Relaxed surfaces of InTe (Fm-3m)

Miller indices refer to the conventional cell with roughly a = 6.2 Å. A slab's termination, or an adsorbate's site, needn't be the most stable one. Unless it was free, the lattice is the bulk crystal's, which may come from another functional.

A (100) slab (5 In and 5 Te atoms), relaxed in r2SCAN:
10
Lattice="4.4054 0 0 0 4.4054 0 0 0 26.8004" pbc="T T F"
Te 2.203 2.203 6.915
In 0 0 7.181
In 2.203 2.203 10.081
Te 0 0 10.21
In 0 0 13.4
Te 2.203 2.203 13.4
Te 0 0 16.59
In 2.203 2.203 16.72
In 0 0 19.619
Te 2.203 2.203 19.885

A (111) slab (8 In and 8 Te atoms), relaxed in r2SCAN:
16
Lattice="4.4054 0 0 0 7.6304 0 0 0 28.7281" pbc="T T F"
In 0 0.027 7.214
Te 2.203 1.218 9.146
Te 0 5.084 9.092
In 2.203 6.283 10.634
In 0 2.58 10.792
Te 0 7.583 12.63
Te 2.203 3.861 12.683
In 2.203 1.241 14.317
In 0 5.117 14.411
Te 0 2.498 16.045
Te 2.203 6.406 16.098
In 2.203 3.778 17.936
In 0 0.076 18.094
Te 2.203 1.275 19.636
Te 0 5.141 19.582
In 2.203 6.331 21.514

A (311) slab (16 In and 16 Te atoms), relaxed in r2SCAN:
32
Lattice="4.4054 0 0 0 14.6111 0 0 0 29.3678" pbc="T T F"
Te 0 1.876 7.162
In 0 10.952 7.867
In 2.203 3.408 8.311
Te 0 5.589 8.924
Te 2.203 12.938 8.951
In 0 0.325 9.694
In 2.203 7.363 10.064
Te 0 9.504 10.764
Te 2.203 2.2 11.002
In 2.203 11.523 11.625
In 0 4.166 11.78
Te 2.203 6.079 12.789
Te 0 13.376 12.786
In 0 8.143 13.603
In 2.203 0.645 13.888
Te 0 2.65 14.66
Te 2.203 9.969 14.707
In 0 11.973 15.48
In 2.203 4.475 15.765
Te 0 6.54 16.579
Te 2.203 13.854 16.581
In 2.203 8.453 17.588
In 0 1.095 17.743
Te 0 10.419 18.366
Te 2.203 3.115 18.604
In 0 5.256 19.304
In 2.203 12.294 19.673
Te 2.203 7.03 20.444
Te 0 14.292 20.417
In 0 9.211 21.057
In 2.203 1.666 21.5
Te 2.203 10.743 22.206

A (210) slab (22 In and 22 Te atoms), relaxed in r2SCAN:
44
Lattice="6.2302 0 0 0 13.9312 0 0 0 29.6643" pbc="T T F"
Te 3.115 0.394 7.019
In 0 0.362 7.306
Te 3.115 10.006 8.309
Te 0 3.161 8.432
In 0 10.03 8.552
In 3.115 2.874 8.692
In 3.115 12.721 9.566
Te 3.115 5.804 9.884
Te 0 12.762 9.954
In 0 5.633 10.124
In 3.115 8.619 10.934
In 0 1.616 11.246
Te 0 8.511 11.262
Te 3.115 1.558 11.367
In 3.115 4.316 12.716
Te 3.115 11.196 12.686
Te 0 4.302 12.797
In 0 11.196 12.77
Te 0 0.011 14.121
In 0 7.064 14.095
Te 3.115 7.017 14.155
In 3.115 13.903 14.218
In 3.115 9.78 15.446
Te 3.115 2.735 15.509
Te 0 9.741 15.544
In 0 2.688 15.569
In 3.115 5.436 16.948
Te 0 5.45 16.868
In 0 12.487 16.894
Te 3.115 12.487 16.979
Te 3.115 8.194 18.297
Te 0 1.241 18.402
In 0 8.136 18.419
In 3.115 1.133 18.73
In 0 4.119 19.541
Te 0 10.921 19.71
Te 3.115 3.947 19.78
In 3.115 10.962 20.098
In 3.115 6.878 20.973
In 0 13.653 21.112
Te 0 6.591 21.232
Te 3.115 13.677 21.356
In 0 9.39 22.358
Te 3.115 9.357 22.645
